Relaxed structures from a DFT study of these cases:
- a 2-atom Cu cluster on Mo(110)
- a single Cu adatom on Mo(110)
- a 3-atom Cu cluster on Mo(110)
- a 4-atom Cu cluster on Mo(110)
- a 5-atom Cu cluster on Mo(110)
- a 6-atom Cu cluster on Mo(110)

They can include metastable forms and reference structures, such as a clean host or a free molecule. Learned potentials proposed many of the starting structures, and made any amorphous part.

A slab (Cu3Mo96), relaxed in r2SCAN+rVV10 with the first 48 atoms held:
99
Lattice="10.8887 -7.6995 0 7.2591 10.266 0 0 0 25.2" pbc="T T F"
Mo 7.259 -5.133 2
Mo 9.981 -5.133 2
Mo 3.63 -2.566 2
Mo 6.352 -2.566 2
Mo 9.074 -2.566 2
Mo 11.796 -2.566 2
Mo 0 0 2
Mo 2.722 0 2
Mo 5.444 0 2
Mo 8.166 0 2
Mo 10.889 0 2
Mo 13.611 0 2
Mo 1.815 2.566 2
Mo 4.537 2.566 2
Mo 7.259 2.566 2
Mo 9.981 2.566 2
Mo 12.704 2.566 2
Mo 15.426 2.566 2
Mo 3.63 5.133 2
Mo 6.352 5.133 2
Mo 9.074 5.133 2
Mo 11.796 5.133 2
Mo 5.444 7.7 2
Mo 8.166 7.7 2
Mo 9.074 -6.416 4.223
Mo 5.444 -3.85 4.223
Mo 8.166 -3.85 4.223
Mo 10.889 -3.85 4.223
Mo 1.815 -1.283 4.223
Mo 4.537 -1.283 4.223
Mo 7.259 -1.283 4.223
Mo 9.981 -1.283 4.223
Mo 12.704 -1.283 4.223
Mo 0.907 1.283 4.223
Mo 3.63 1.283 4.223
Mo 6.352 1.283 4.223
Mo 9.074 1.283 4.223
Mo 11.796 1.283 4.223
Mo 14.518 1.283 4.223
Mo 2.722 3.85 4.223
Mo 5.444 3.85 4.223
Mo 8.166 3.85 4.223
Mo 10.889 3.85 4.223
Mo 13.611 3.85 4.223
Mo 4.537 6.416 4.223
Mo 7.259 6.416 4.223
Mo 9.981 6.416 4.223
Mo 6.352 8.983 4.223
Mo 9.986 -5.123 6.439
Mo 11.788 -2.574 6.439
Mo 0.01 0.009 6.443
Mo 5.447 -0.002 6.45
Mo 13.601 -0.013 6.441
Mo 1.814 2.567 6.449
Mo 12.7 2.568 6.446
Mo 15.435 2.58 6.441
Mo 3.624 5.121 6.443
Mo 7.257 -5.131 6.453
Mo 6.349 -2.569 6.453
Mo 9.069 -2.563 6.451
Mo 2.727 -0.001 6.453
Mo 8.168 0.003 6.453
Mo 10.886 0.001 6.454
Mo 4.539 2.563 6.453
Mo 7.261 2.572 6.455
Mo 9.988 2.565 6.463
Mo 6.35 5.135 6.452
Mo 9.069 5.136 6.464
Mo 11.799 5.127 6.463
Mo 5.452 7.694 6.459
Mo 8.164 7.7 6.452
Mo 10.884 7.696 6.455
Mo 9.089 -6.367 8.596
Mo 11.797 -6.407 8.58
Mo 13.603 -3.854 8.58
Mo 8.16 -3.848 8.591
Mo 10.887 -3.849 8.575
Mo 1.822 -1.287 8.596
Mo 4.54 -1.29 8.588
Mo 7.249 -1.276 8.584
Mo 9.977 -1.278 8.591
Mo 12.662 -1.314 8.596
Mo 3.64 1.276 8.585
Mo 6.359 1.282 8.588
Mo 9.077 1.287 8.588
Mo 11.811 1.266 8.631
Mo 14.487 1.305 8.575
Mo 5.451 3.844 8.596
Mo 10.905 3.838 8.588
Mo 13.631 3.842 8.631
Mo 8.156 3.865 8.59
Mo 4.502 6.332 8.613
Mo 7.227 6.439 8.643
Mo 9.963 6.421 8.589
Mo 12.701 6.412 8.588
Mo 6.42 9.044 8.613
Cu 13.841 -0.025 10.532
Cu 16.33 0.002 10.495
Cu 15.525 2.358 10.531

A slab (Cu3Mo96), relaxed in r2SCAN+rVV10 with the first 48 atoms held:
99
Lattice="10.8887 -7.6995 0 7.2591 10.266 0 0 0 25.2" pbc="T T F"
Mo 7.259 -5.133 2
Mo 9.981 -5.133 2
Mo 3.63 -2.566 2
Mo 6.352 -2.566 2
Mo 9.074 -2.566 2
Mo 11.796 -2.566 2
Mo 0 0 2
Mo 2.722 0 2
Mo 5.444 0 2
Mo 8.166 0 2
Mo 10.889 0 2
Mo 13.611 0 2
Mo 1.815 2.566 2
Mo 4.537 2.566 2
Mo 7.259 2.566 2
Mo 9.981 2.566 2
Mo 12.704 2.566 2
Mo 15.426 2.566 2
Mo 3.63 5.133 2
Mo 6.352 5.133 2
Mo 9.074 5.133 2
Mo 11.796 5.133 2
Mo 5.444 7.7 2
Mo 8.166 7.7 2
Mo 9.074 -6.416 4.223
Mo 5.444 -3.85 4.223
Mo 8.166 -3.85 4.223
Mo 10.889 -3.85 4.223
Mo 1.815 -1.283 4.223
Mo 4.537 -1.283 4.223
Mo 7.259 -1.283 4.223
Mo 9.981 -1.283 4.223
Mo 12.704 -1.283 4.223
Mo 0.907 1.283 4.223
Mo 3.63 1.283 4.223
Mo 6.352 1.283 4.223
Mo 9.074 1.283 4.223
Mo 11.796 1.283 4.223
Mo 14.518 1.283 4.223
Mo 2.722 3.85 4.223
Mo 5.444 3.85 4.223
Mo 8.166 3.85 4.223
Mo 10.889 3.85 4.223
Mo 13.611 3.85 4.223
Mo 4.537 6.416 4.223
Mo 7.259 6.416 4.223
Mo 9.981 6.416 4.223
Mo 6.352 8.983 4.223
Mo 9.991 -5.126 6.441
Mo 5.446 -0.004 6.449
Mo 10.882 -0.001 6.45
Mo 13.597 -0.009 6.436
Mo 1.822 2.578 6.439
Mo 4.551 2.575 6.435
Mo 7.266 2.567 6.45
Mo 12.702 2.571 6.449
Mo 3.63 5.133 6.449
Mo 5.437 7.688 6.439
Mo 8.157 7.693 6.441
Mo 7.263 -5.135 6.46
Mo 3.625 -2.564 6.46
Mo 6.344 -2.567 6.466
Mo 9.071 -2.568 6.454
Mo 11.795 -2.566 6.45
Mo 0 0 6.464
Mo 2.726 -0.001 6.458
Mo 8.162 -0.001 6.452
Mo 9.986 2.568 6.452
Mo 15.422 2.567 6.458
Mo 6.353 5.132 6.45
Mo 9.076 5.134 6.454
Mo 11.803 5.134 6.466
Mo 9.108 -6.363 8.631
Mo 8.173 -3.86 8.597
Mo 5.444 -3.85 8.594
Mo 10.893 -3.846 8.585
Mo 4.51 -1.259 8.635
Mo 7.245 -1.284 8.589
Mo 9.972 -1.286 8.588
Mo 12.693 -1.289 8.577
Mo 14.453 1.249 8.58
Mo 17.19 1.215 8.618
Mo 3.695 1.317 8.58
Mo 6.363 1.278 8.593
Mo 9.074 1.283 8.584
Mo 11.785 1.289 8.593
Mo 0.958 1.352 8.618
Mo 10.903 3.85 8.589
Mo 13.638 3.826 8.635
Mo 2.727 3.858 8.582
Mo 5.455 3.856 8.577
Mo 8.175 3.852 8.588
Mo 4.532 6.408 8.582
Mo 7.254 6.412 8.585
Mo 9.975 6.426 8.597
Mo 9.04 8.929 8.631
Cu 0 0 10.514
Cu 2.5 0.147 10.499
Cu 15.648 2.419 10.499

A slab (Cu3Mo96), relaxed in RPBE with the first 48 atoms held:
99
Lattice="10.9981 -7.7769 0 7.3321 10.3691 0 0 0 25.4533" pbc="T T F"
Mo 7.332 -5.185 2.02
Mo 10.081 -5.185 2.02
Mo 3.667 -2.592 2.02
Mo 6.416 -2.592 2.02
Mo 9.165 -2.592 2.02
Mo 11.915 -2.592 2.02
Mo 0 0 2.02
Mo 2.749 0 2.02
Mo 5.499 0 2.02
Mo 8.248 0 2.02
Mo 10.998 0 2.02
Mo 13.748 0 2.02
Mo 1.833 2.592 2.02
Mo 4.583 2.592 2.02
Mo 7.332 2.592 2.02
Mo 10.081 2.592 2.02
Mo 12.832 2.592 2.02
Mo 15.581 2.592 2.02
Mo 3.667 5.185 2.02
Mo 6.416 5.185 2.02
Mo 9.165 5.185 2.02
Mo 11.915 5.185 2.02
Mo 5.499 7.777 2.02
Mo 8.248 7.777 2.02
Mo 9.165 -6.481 4.265
Mo 5.499 -3.889 4.265
Mo 8.248 -3.889 4.265
Mo 10.998 -3.889 4.265
Mo 1.833 -1.296 4.265
Mo 4.583 -1.296 4.265
Mo 7.332 -1.296 4.265
Mo 10.081 -1.296 4.265
Mo 12.832 -1.296 4.265
Mo 0.916 1.296 4.265
Mo 3.667 1.296 4.265
Mo 6.416 1.296 4.265
Mo 9.165 1.296 4.265
Mo 11.915 1.296 4.265
Mo 14.664 1.296 4.265
Mo 2.749 3.889 4.265
Mo 5.499 3.889 4.265
Mo 8.248 3.889 4.265
Mo 10.998 3.889 4.265
Mo 13.748 3.889 4.265
Mo 4.583 6.48 4.265
Mo 7.332 6.48 4.265
Mo 10.081 6.48 4.265
Mo 6.416 9.073 4.265
Mo 7.33 -5.183 6.519
Mo 10.086 -5.173 6.501
Mo 6.413 -2.595 6.518
Mo 9.16 -2.589 6.516
Mo 11.905 -2.601 6.501
Mo 0.009 0.01 6.507
Mo 2.754 -0.001 6.518
Mo 5.501 -0.001 6.515
Mo 8.25 0.003 6.518
Mo 10.996 0.002 6.519
Mo 13.739 -0.013 6.509
Mo 1.832 2.593 6.514
Mo 4.585 2.589 6.518
Mo 7.334 2.599 6.52
Mo 10.091 2.591 6.528
Mo 12.831 2.592 6.514
Mo 15.59 2.604 6.509
Mo 3.659 5.172 6.507
Mo 6.412 5.188 6.518
Mo 9.159 5.189 6.529
Mo 11.918 5.176 6.528
Mo 5.506 7.772 6.526
Mo 8.244 7.779 6.518
Mo 10.993 7.773 6.52
Mo 10.998 -3.888 8.65
Mo 11.915 -6.471 8.657
Mo 9.18 -6.431 8.671
Mo 8.243 -3.886 8.669
Mo 13.739 -3.892 8.657
Mo 1.84 -1.3 8.674
Mo 4.585 -1.303 8.666
Mo 7.322 -1.289 8.661
Mo 10.078 -1.291 8.669
Mo 12.79 -1.327 8.671
Mo 3.675 1.29 8.662
Mo 6.423 1.296 8.666
Mo 9.168 1.3 8.667
Mo 11.928 1.279 8.71
Mo 14.635 1.317 8.67
Mo 5.505 3.883 8.674
Mo 8.238 3.903 8.667
Mo 11.014 3.877 8.666
Mo 13.768 3.882 8.71
Mo 4.547 6.398 8.695
Mo 7.301 6.503 8.722
Mo 10.064 6.486 8.667
Mo 12.829 6.477 8.667
Mo 6.482 9.134 8.696
Cu 5.521 7.761 10.644
Cu 13.953 -0.035 10.682
Cu 15.682 2.41 10.682

A slab (Cu3Mo96), relaxed in PBEsol with the first 48 atoms held:
99
Lattice="10.8412 -7.6659 0 7.2275 10.2212 0 0 0 25.0901" pbc="T T F"
Mo 7.227 -5.111 1.991
Mo 9.938 -5.111 1.991
Mo 3.614 -2.555 1.991
Mo 6.324 -2.555 1.991
Mo 9.034 -2.555 1.991
Mo 11.745 -2.555 1.991
Mo 0 0 1.991
Mo 2.71 0 1.991
Mo 5.42 0 1.991
Mo 8.13 0 1.991
Mo 10.841 0 1.991
Mo 13.552 0 1.991
Mo 1.807 2.555 1.991
Mo 4.517 2.555 1.991
Mo 7.227 2.555 1.991
Mo 9.937 2.555 1.991
Mo 12.649 2.555 1.991
Mo 15.359 2.555 1.991
Mo 3.614 5.111 1.991
Mo 6.324 5.111 1.991
Mo 9.035 5.111 1.991
Mo 11.745 5.111 1.991
Mo 5.42 7.666 1.991
Mo 8.13 7.666 1.991
Mo 9.034 -6.388 4.205
Mo 5.42 -3.833 4.205
Mo 8.13 -3.833 4.205
Mo 10.841 -3.833 4.205
Mo 1.807 -1.277 4.205
Mo 4.517 -1.277 4.205
Mo 7.227 -1.278 4.205
Mo 9.938 -1.278 4.205
Mo 12.649 -1.277 4.205
Mo 0.903 1.277 4.205
Mo 3.614 1.277 4.205
Mo 6.324 1.277 4.205
Mo 9.034 1.277 4.205
Mo 11.745 1.277 4.205
Mo 14.455 1.277 4.205
Mo 2.71 3.833 4.205
Mo 5.42 3.833 4.205
Mo 8.13 3.833 4.205
Mo 10.841 3.833 4.205
Mo 13.552 3.833 4.205
Mo 4.517 6.388 4.205
Mo 7.227 6.388 4.205
Mo 9.938 6.388 4.205
Mo 6.324 8.944 4.205
Mo 7.224 -5.109 6.423
Mo 9.942 -5.1 6.406
Mo 6.321 -2.558 6.421
Mo 9.03 -2.552 6.42
Mo 11.736 -2.562 6.406
Mo 0.01 0.01 6.409
Mo 2.714 -0.002 6.421
Mo 5.422 -0.001 6.418
Mo 8.132 0.004 6.421
Mo 10.839 0.003 6.423
Mo 13.542 -0.015 6.409
Mo 1.806 2.556 6.418
Mo 4.52 2.553 6.421
Mo 7.23 2.562 6.422
Mo 9.946 2.555 6.43
Mo 12.647 2.556 6.418
Mo 15.369 2.569 6.409
Mo 3.607 5.098 6.409
Mo 6.321 5.114 6.423
Mo 9.029 5.115 6.431
Mo 11.748 5.103 6.43
Mo 5.428 7.661 6.43
Mo 8.127 7.667 6.423
Mo 10.836 7.661 6.422
Mo 11.747 -6.379 8.536
Mo 8.125 -3.829 8.547
Mo 10.84 -3.832 8.528
Mo 13.544 -3.839 8.536
Mo 4.52 -1.284 8.542
Mo 7.218 -1.271 8.537
Mo 9.932 -1.273 8.547
Mo 3.623 1.271 8.538
Mo 6.331 1.277 8.542
Mo 9.038 1.282 8.543
Mo 14.426 1.298 8.524
Mo 8.121 3.849 8.543
Mo 10.859 3.821 8.543
Mo 9.92 6.393 8.544
Mo 12.645 6.384 8.543
Mo 9.05 -6.336 8.551
Mo 1.818 -1.28 8.552
Mo 12.604 -1.31 8.551
Mo 11.757 1.259 8.588
Mo 5.427 3.824 8.552
Mo 13.573 3.828 8.589
Mo 4.479 6.301 8.57
Mo 7.194 6.412 8.601
Mo 6.393 9.008 8.57
Cu 5.427 7.661 10.446
Cu 13.778 -0.032 10.477
Cu 15.464 2.352 10.477

A slab (Cu4Mo96), relaxed in r2SCAN+rVV10 with the first 48 atoms held:
100
Lattice="10.8887 -7.6995 0 7.2591 10.266 0 0 0 25.2" pbc="T T F"
Mo 7.259 -5.133 2
Mo 9.981 -5.133 2
Mo 3.63 -2.566 2
Mo 6.352 -2.566 2
Mo 9.074 -2.566 2
Mo 11.796 -2.566 2
Mo 0 0 2
Mo 2.722 0 2
Mo 5.444 0 2
Mo 8.166 0 2
Mo 10.889 0 2
Mo 13.611 0 2
Mo 1.815 2.566 2
Mo 4.537 2.566 2
Mo 7.259 2.566 2
Mo 9.981 2.566 2
Mo 12.704 2.566 2
Mo 15.426 2.566 2
Mo 3.63 5.133 2
Mo 6.352 5.133 2
Mo 9.074 5.133 2
Mo 11.796 5.133 2
Mo 5.444 7.7 2
Mo 8.166 7.7 2
Mo 9.074 -6.416 4.223
Mo 5.444 -3.85 4.223
Mo 8.166 -3.85 4.223
Mo 10.889 -3.85 4.223
Mo 1.815 -1.283 4.223
Mo 4.537 -1.283 4.223
Mo 7.259 -1.283 4.223
Mo 9.981 -1.283 4.223
Mo 12.704 -1.283 4.223
Mo 0.907 1.283 4.223
Mo 3.63 1.283 4.223
Mo 6.352 1.283 4.223
Mo 9.074 1.283 4.223
Mo 11.796 1.283 4.223
Mo 14.518 1.283 4.223
Mo 2.722 3.85 4.223
Mo 5.444 3.85 4.223
Mo 8.166 3.85 4.223
Mo 10.889 3.85 4.223
Mo 13.611 3.85 4.223
Mo 4.537 6.416 4.223
Mo 7.259 6.416 4.223
Mo 9.981 6.416 4.223
Mo 6.352 8.983 4.223
Mo 9.083 -2.553 6.448
Mo 11.804 -2.562 6.438
Mo 8.168 0.009 6.438
Mo 10.894 0.007 6.441
Mo 13.613 -0.001 6.447
Mo 7.256 2.569 6.449
Mo 9.979 2.568 6.447
Mo 12.698 2.559 6.441
Mo 15.424 2.557 6.438
Mo 3.633 5.131 6.449
Mo 6.351 5.133 6.449
Mo 9.07 5.135 6.449
Mo 11.788 5.128 6.438
Mo 14.509 5.12 6.448
Mo 5.448 7.697 6.449
Mo 10.888 -7.695 6.457
Mo 9.984 -5.134 6.455
Mo 12.699 -5.133 6.457
Mo 3.634 -2.566 6.457
Mo 6.349 -2.564 6.454
Mo 2.722 0 6.472
Mo 5.445 -0.004 6.457
Mo 4.531 2.558 6.456
Mo 8.173 7.708 6.456
Mo 11.743 -6.38 8.641
Mo 8.165 -3.85 8.6
Mo 10.951 -3.782 8.617
Mo 1.821 -1.276 8.59
Mo 4.588 -1.32 8.64
Mo 12.713 -1.28 8.581
Mo 7.302 -1.202 8.616
Mo 10.018 -1.231 8.595
Mo 3.624 1.273 8.591
Mo 6.347 1.29 8.595
Mo 9.074 1.293 8.581
Mo 11.796 1.283 8.579
Mo 14.518 1.272 8.581
Mo 2.729 3.846 8.594
Mo 5.439 3.843 8.583
Mo 10.879 3.846 8.581
Mo 13.573 3.797 8.595
Mo 16.289 3.768 8.617
Mo 8.156 3.858 8.584
Mo 12.641 6.348 8.616
Mo 4.548 6.409 8.585
Mo 7.264 6.423 8.584
Mo 9.973 6.418 8.595
Mo 6.357 8.976 8.595
Cu 9.838 -5.032 10.498
Cu 6.492 -2.666 10.498
Cu 7.314 -5.055 10.553
Cu 9.018 -2.645 10.553

A slab (Cu4Mo96), relaxed in r2SCAN+rVV10 with the first 48 atoms held:
100
Lattice="10.8887 -7.6995 0 7.2591 10.266 0 0 0 25.2" pbc="T T F"
Mo 7.259 -5.133 2
Mo 9.981 -5.133 2
Mo 3.63 -2.566 2
Mo 6.352 -2.566 2
Mo 9.074 -2.566 2
Mo 11.796 -2.566 2
Mo 0 0 2
Mo 2.722 0 2
Mo 5.444 0 2
Mo 8.166 0 2
Mo 10.889 0 2
Mo 13.611 0 2
Mo 1.815 2.566 2
Mo 4.537 2.566 2
Mo 7.259 2.566 2
Mo 9.981 2.566 2
Mo 12.704 2.566 2
Mo 15.426 2.566 2
Mo 3.63 5.133 2
Mo 6.352 5.133 2
Mo 9.074 5.133 2
Mo 11.796 5.133 2
Mo 5.444 7.7 2
Mo 8.166 7.7 2
Mo 9.074 -6.416 4.223
Mo 5.444 -3.85 4.223
Mo 8.166 -3.85 4.223
Mo 10.889 -3.85 4.223
Mo 1.815 -1.283 4.223
Mo 4.537 -1.283 4.223
Mo 7.259 -1.283 4.223
Mo 9.981 -1.283 4.223
Mo 12.704 -1.283 4.223
Mo 0.907 1.283 4.223
Mo 3.63 1.283 4.223
Mo 6.352 1.283 4.223
Mo 9.074 1.283 4.223
Mo 11.796 1.283 4.223
Mo 14.518 1.283 4.223
Mo 2.722 3.85 4.223
Mo 5.444 3.85 4.223
Mo 8.166 3.85 4.223
Mo 10.889 3.85 4.223
Mo 13.611 3.85 4.223
Mo 4.537 6.416 4.223
Mo 7.259 6.416 4.223
Mo 9.981 6.416 4.223
Mo 6.352 8.983 4.223
Mo 9.977 -5.141 6.446
Mo 9.07 -2.564 6.447
Mo 11.802 -2.56 6.447
Mo 14.525 -2.553 6.441
Mo 13.617 0.011 6.43
Mo 12.699 2.57 6.449
Mo 15.417 2.557 6.43
Mo 18.138 2.556 6.441
Mo 5.446 7.699 6.445
Mo 7.259 -5.132 6.46
Mo 3.631 -2.56 6.453
Mo 6.358 -2.567 6.463
Mo 2.72 0.003 6.454
Mo 5.437 0.005 6.463
Mo 8.169 -0.005 6.462
Mo 10.889 0 6.46
Mo 1.823 2.561 6.454
Mo 4.534 2.568 6.455
Mo 7.254 2.563 6.453
Mo 9.979 2.565 6.452
Mo 6.356 5.132 6.453
Mo 9.077 5.131 6.45
Mo 11.797 5.136 6.452
Mo 8.169 7.696 6.453
Mo 8.181 -3.871 8.633
Mo 5.447 -3.848 8.588
Mo 10.855 -3.826 8.569
Mo 4.523 -1.265 8.587
Mo 7.274 -1.294 8.586
Mo 10.005 -1.29 8.633
Mo 15.423 -1.276 8.582
Mo 12.722 -1.242 8.604
Mo 0.867 1.202 8.602
Mo 6.328 1.288 8.587
Mo 9.073 1.278 8.588
Mo 11.789 1.282 8.592
Mo 14.519 1.282 8.564
Mo 17.232 1.283 8.582
Mo 5.455 3.846 8.595
Mo 8.172 3.844 8.588
Mo 16.3 3.818 8.603
Mo 2.785 3.914 8.603
Mo 10.878 3.857 8.583
Mo 13.609 3.856 8.591
Mo 7.271 6.407 8.584
Mo 9.988 6.412 8.588
Mo 9.08 8.973 8.595
Mo 3.58 1.318 8.653
Cu 10.168 -5.204 10.546
Cu 11.925 -2.72 10.547
Cu 1.816 2.565 10.527
Cu 11.418 -4.225 12.288

A slab (Cu4Mo96), relaxed in RPBE with the first 48 atoms held:
100
Lattice="10.9981 -7.7769 0 7.3321 10.3691 0 0 0 25.4533" pbc="T T F"
Mo 7.332 -5.185 2.02
Mo 10.081 -5.185 2.02
Mo 3.667 -2.592 2.02
Mo 6.416 -2.592 2.02
Mo 9.165 -2.592 2.02
Mo 11.915 -2.592 2.02
Mo 0 0 2.02
Mo 2.749 0 2.02
Mo 5.499 0 2.02
Mo 8.248 0 2.02
Mo 10.998 0 2.02
Mo 13.748 0 2.02
Mo 1.833 2.592 2.02
Mo 4.583 2.592 2.02
Mo 7.332 2.592 2.02
Mo 10.081 2.592 2.02
Mo 12.832 2.592 2.02
Mo 15.581 2.592 2.02
Mo 3.667 5.185 2.02
Mo 6.416 5.185 2.02
Mo 9.165 5.185 2.02
Mo 11.915 5.185 2.02
Mo 5.499 7.777 2.02
Mo 8.248 7.777 2.02
Mo 9.165 -6.481 4.265
Mo 5.499 -3.889 4.265
Mo 8.248 -3.889 4.265
Mo 10.998 -3.889 4.265
Mo 1.833 -1.296 4.265
Mo 4.583 -1.296 4.265
Mo 7.332 -1.296 4.265
Mo 10.081 -1.296 4.265
Mo 12.832 -1.296 4.265
Mo 0.916 1.296 4.265
Mo 3.667 1.296 4.265
Mo 6.416 1.296 4.265
Mo 9.165 1.296 4.265
Mo 11.915 1.296 4.265
Mo 14.664 1.296 4.265
Mo 2.749 3.889 4.265
Mo 5.499 3.889 4.265
Mo 8.248 3.889 4.265
Mo 10.998 3.889 4.265
Mo 13.748 3.889 4.265
Mo 4.583 6.48 4.265
Mo 7.332 6.48 4.265
Mo 10.081 6.48 4.265
Mo 6.416 9.073 4.265
Mo 10.996 -7.77 6.524
Mo 10.082 -5.185 6.524
Mo 12.824 -5.185 6.524
Mo 3.673 -2.592 6.524
Mo 6.415 -2.592 6.524
Mo 9.173 -2.581 6.517
Mo 11.924 -2.586 6.502
Mo 2.75 0 6.539
Mo 5.501 -0.006 6.524
Mo 8.251 0.011 6.502
Mo 11.004 0.009 6.502
Mo 13.751 -0.002 6.514
Mo 4.576 2.583 6.522
Mo 7.328 2.595 6.515
Mo 10.078 2.595 6.514
Mo 12.825 2.584 6.502
Mo 15.578 2.581 6.502
Mo 3.67 5.181 6.515
Mo 6.415 5.185 6.514
Mo 9.161 5.188 6.515
Mo 11.905 5.178 6.502
Mo 14.656 5.173 6.517
Mo 5.503 7.774 6.515
Mo 8.255 7.786 6.522
Mo 11.864 -6.446 8.72
Mo 8.248 -3.889 8.704
Mo 11.058 -3.821 8.7
Mo 1.838 -1.288 8.669
Mo 4.632 -1.331 8.72
Mo 12.839 -1.293 8.658
Mo 7.376 -1.218 8.7
Mo 10.118 -1.244 8.668
Mo 3.66 1.288 8.669
Mo 6.41 1.301 8.673
Mo 9.165 1.304 8.659
Mo 11.914 1.296 8.652
Mo 14.664 1.287 8.658
Mo 13.71 3.836 8.668
Mo 16.453 3.809 8.7
Mo 2.756 3.885 8.673
Mo 5.495 3.883 8.664
Mo 8.239 3.895 8.662
Mo 10.99 3.885 8.658
Mo 12.771 6.413 8.7
Mo 4.592 6.474 8.662
Mo 7.335 6.485 8.664
Mo 10.075 6.484 8.673
Mo 6.42 9.068 8.673
Cu 9.972 -5.107 10.65
Cu 7.37 -5.131 10.704
Cu 6.525 -2.67 10.65
Cu 9.127 -2.647 10.704

A slab (Cu4Mo96), relaxed in PBEsol with the first 48 atoms held:
100
Lattice="10.8412 -7.6659 0 7.2275 10.2212 0 0 0 25.0901" pbc="T T F"
Mo 7.227 -5.111 1.991
Mo 9.938 -5.111 1.991
Mo 3.614 -2.555 1.991
Mo 6.324 -2.555 1.991
Mo 9.034 -2.555 1.991
Mo 11.745 -2.555 1.991
Mo 0 0 1.991
Mo 2.71 0 1.991
Mo 5.42 0 1.991
Mo 8.13 0 1.991
Mo 10.841 0 1.991
Mo 13.552 0 1.991
Mo 1.807 2.555 1.991
Mo 4.517 2.555 1.991
Mo 7.227 2.555 1.991
Mo 9.937 2.555 1.991
Mo 12.649 2.555 1.991
Mo 15.359 2.555 1.991
Mo 3.614 5.111 1.991
Mo 6.324 5.111 1.991
Mo 9.035 5.111 1.991
Mo 11.745 5.111 1.991
Mo 5.42 7.666 1.991
Mo 8.13 7.666 1.991
Mo 9.034 -6.388 4.205
Mo 5.42 -3.833 4.205
Mo 8.13 -3.833 4.205
Mo 10.841 -3.833 4.205
Mo 1.807 -1.277 4.205
Mo 4.517 -1.277 4.205
Mo 7.227 -1.278 4.205
Mo 9.938 -1.278 4.205
Mo 12.649 -1.277 4.205
Mo 0.903 1.277 4.205
Mo 3.614 1.277 4.205
Mo 6.324 1.277 4.205
Mo 9.034 1.277 4.205
Mo 11.745 1.277 4.205
Mo 14.455 1.277 4.205
Mo 2.71 3.833 4.205
Mo 5.42 3.833 4.205
Mo 8.13 3.833 4.205
Mo 10.841 3.833 4.205
Mo 13.552 3.833 4.205
Mo 4.517 6.388 4.205
Mo 7.227 6.388 4.205
Mo 9.938 6.388 4.205
Mo 6.324 8.944 4.205
Mo 10.84 -7.659 6.43
Mo 9.939 -5.112 6.429
Mo 12.641 -5.112 6.43
Mo 3.62 -2.555 6.43
Mo 6.323 -2.555 6.429
Mo 9.044 -2.542 6.416
Mo 11.755 -2.548 6.405
Mo 2.711 0 6.443
Mo 5.422 -0.007 6.43
Mo 8.134 0.013 6.405
Mo 10.847 0.008 6.406
Mo 13.555 -0.002 6.418
Mo 4.511 2.546 6.424
Mo 12.642 2.547 6.406
Mo 15.355 2.543 6.405
Mo 7.222 2.557 6.418
Mo 9.934 2.558 6.417
Mo 3.617 5.106 6.419
Mo 6.324 5.111 6.418
Mo 9.031 5.114 6.418
Mo 11.734 5.104 6.405
Mo 14.445 5.097 6.416
Mo 5.426 7.664 6.419
Mo 8.137 7.675 6.424
Mo 1.813 -1.267 8.547
Mo 12.658 -1.274 8.537
Mo 9.976 -1.224 8.548
Mo 3.607 1.269 8.546
Mo 9.034 1.288 8.537
Mo 11.745 1.278 8.529
Mo 14.456 1.268 8.537
Mo 5.418 3.829 8.542
Mo 8.12 3.84 8.539
Mo 10.831 3.83 8.537
Mo 13.514 3.779 8.549
Mo 4.528 6.38 8.538
Mo 7.231 6.393 8.541
Mo 11.691 -6.349 8.6
Mo 8.132 -3.833 8.553
Mo 10.902 -3.76 8.577
Mo 4.572 -1.316 8.6
Mo 7.277 -1.197 8.578
Mo 6.318 1.284 8.55
Mo 2.719 3.83 8.551
Mo 16.213 3.752 8.577
Mo 12.589 6.315 8.577
Mo 9.93 6.393 8.55
Mo 6.33 8.937 8.55
Cu 9.799 -5.012 10.449
Cu 6.465 -2.655 10.45
Cu 7.272 -5.048 10.5
Cu 8.991 -2.618 10.499
